Relaxed surfaces of OTe19Ba20 (P-1)

Miller indices refer to the conventional cell with roughly a = 14.0 Å, b = 14.0 Å, c = 19.2 Å, alpha = 68.6°, beta = 79.5°, gamma = 90.0°. A slab's termination, or an adsorbate's site, needn't be the most stable one. Unless it was free, the lattice is the bulk crystal's, which may come from another functional.

A (001) slab (40 Ba, 2 O and 38 Te atoms), relaxed in RPBE:
80
Lattice="14.3166 0 0 -0.1127 14.323 0 0 0 30.2369" pbc="T T F"
Te 3.395 9.001 7.846
Te 3.454 1.658 7.932
Te 10.58 1.87 7.945
Te 7.023 5.393 7.92
Te 10.738 8.999 7.889
Te 14.21 5.235 7.961
Ba 3.454 5.271 8.05
Ba 14.204 8.57 8.047
Ba 7.119 8.974 8.022
Te 7.127 12.536 7.959
Ba 7.089 1.789 8.083
Ba 10.625 5.359 8.06
Ba 3.794 12.516 8.074
Ba 11.029 12.7 8.229
Ba 14.08 1.348 8.252
O 13.324 13.366 8.847
Ba 14.011 12.678 11.159
Te 14.169 8.992 11.441
Ba 3.467 1.792 11.54
Te 3.452 5.387 11.516
Ba 7.028 5.387 11.511
Te 10.604 5.404 11.537
Ba 14.187 5.368 11.541
Ba 3.419 8.979 11.471
Te 7.006 8.964 11.476
Ba 10.598 8.985 11.493
Te 3.373 12.546 11.47
Te 7.042 1.815 11.565
Ba 10.621 1.823 11.559
Ba 6.995 12.554 11.555
Te 10.498 12.55 11.63
Te 14.217 1.869 11.672
Ba 3.441 5.402 15.118
Te 7.015 5.385 15.105
Ba 10.6 5.402 15.118
Te 14.184 5.419 15.132
Te 3.41 8.983 15.077
Ba 6.997 9.005 15.067
Te 10.586 8.968 15.085
Ba 14.156 9.026 15.067
Ba 3.385 12.563 15.118
Te 6.95 12.555 15.128
Ba 10.543 12.563 15.118
Te 14.136 12.572 15.108
Te 3.472 1.821 15.159
Ba 7.043 1.778 15.17
Te 10.614 1.836 15.152
Ba 14.202 1.799 15.17
Te 6.983 8.935 18.565
Te 10.588 12.576 18.607
Ba 10.601 1.819 18.744
Te 3.431 5.417 18.721
Ba 7.012 5.436 18.696
Te 10.595 5.4 18.7
Ba 14.171 5.416 18.726
Ba 3.416 9.012 18.697
Ba 10.578 8.98 18.678
Te 14.157 8.988 18.672
Ba 14.091 12.572 18.682
Ba 3.463 1.825 18.766
Te 7.03 1.811 18.796
Te 14.193 1.839 18.761
Te 3.397 12.58 18.767
Ba 7.076 12.448 19.077
O 7.762 11.76 21.39
Ba 7.119 9.455 21.985
Ba 10.057 12.426 22.008
Ba 14.08 1.83 22.215
Ba 6.995 2.234 22.19
Ba 10.574 5.445 22.177
Ba 3.428 5.533 22.187
Ba 14.11 9.015 22.154
Ba 2.975 12.61 22.163
Te 10.461 1.805 22.348
Te 14.176 5.41 22.317
Te 6.989 5.569 22.276
Te 10.619 8.934 22.292
Te 3.429 9.146 22.305
Te 13.959 12.591 22.278
Te 3.488 1.803 22.391

A (001) slab with H added as an adsorbate (40 Ba, 1 H, 2 O and 38 Te atoms, net moment 1 μB), relaxed in RPBE with the first 63 atoms held:
81
Lattice="14.3166 0 0 -0.1127 14.323 0 0 0 30.2369" pbc="T T F"
Te 3.395 9.001 6.596
Te 10.738 8.999 6.639
Te 3.454 1.658 6.682
Te 10.58 1.87 6.695
Te 14.21 5.235 6.711
Te 7.023 5.393 6.67
Te 7.127 12.536 6.709
Ba 7.089 1.789 6.833
Ba 3.454 5.271 6.8
Ba 10.625 5.359 6.81
Ba 14.204 8.57 6.797
Ba 7.119 8.974 6.772
Ba 3.794 12.516 6.824
Ba 14.08 1.348 7.002
Ba 11.029 12.7 6.979
O 13.324 13.366 7.597
Ba 14.011 12.678 9.909
Ba 3.419 8.979 10.221
Te 7.006 8.964 10.226
Ba 10.598 8.985 10.243
Te 14.169 8.992 10.191
Te 3.373 12.546 10.22
Ba 3.467 1.792 10.29
Te 7.042 1.815 10.315
Ba 10.621 1.823 10.309
Te 3.452 5.387 10.266
Ba 7.028 5.387 10.261
Te 10.604 5.404 10.287
Ba 14.187 5.368 10.291
Ba 6.995 12.554 10.305
Te 14.217 1.869 10.422
Te 10.498 12.55 10.38
Te 3.41 8.983 13.827
Ba 6.997 9.005 13.817
Te 10.586 8.968 13.835
Ba 14.156 9.026 13.817
Te 3.472 1.821 13.909
Ba 7.043 1.778 13.92
Te 10.614 1.836 13.902
Ba 14.202 1.799 13.92
Ba 3.441 5.402 13.868
Te 7.015 5.385 13.855
Ba 10.6 5.402 13.868
Te 14.184 5.419 13.882
Ba 3.385 12.563 13.868
Te 6.95 12.555 13.878
Ba 10.543 12.563 13.868
Te 14.136 12.572 13.858
Te 6.983 8.935 17.315
Ba 7.012 5.436 17.446
Te 10.595 5.4 17.45
Ba 3.416 9.012 17.447
Ba 10.578 8.98 17.428
Te 14.157 8.988 17.422
Te 10.588 12.576 17.357
Ba 14.091 12.572 17.432
Ba 3.463 1.825 17.516
Te 7.03 1.811 17.546
Ba 10.601 1.819 17.494
Te 14.193 1.839 17.511
Te 3.431 5.417 17.471
Ba 14.171 5.416 17.476
Te 3.397 12.58 17.517
Ba 7.019 12.508 17.667
O 7.775 11.749 20.215
H 7.189 12.331 20.748
Ba 7.081 9.181 20.779
Ba 10.338 12.469 20.804
Ba 10.568 5.407 20.926
Ba 3.405 5.499 20.94
Ba 14.148 9.02 20.903
Ba 14.113 1.857 20.967
Ba 6.926 2.058 20.999
Te 6.988 5.522 21.025
Te 10.61 8.943 21.021
Te 3.456 9.125 21.03
Te 14.004 12.593 21.029
Ba 3.146 12.684 20.974
Te 10.486 1.78 21.074
Te 3.374 1.919 21.105
Te 14.144 5.445 21.063
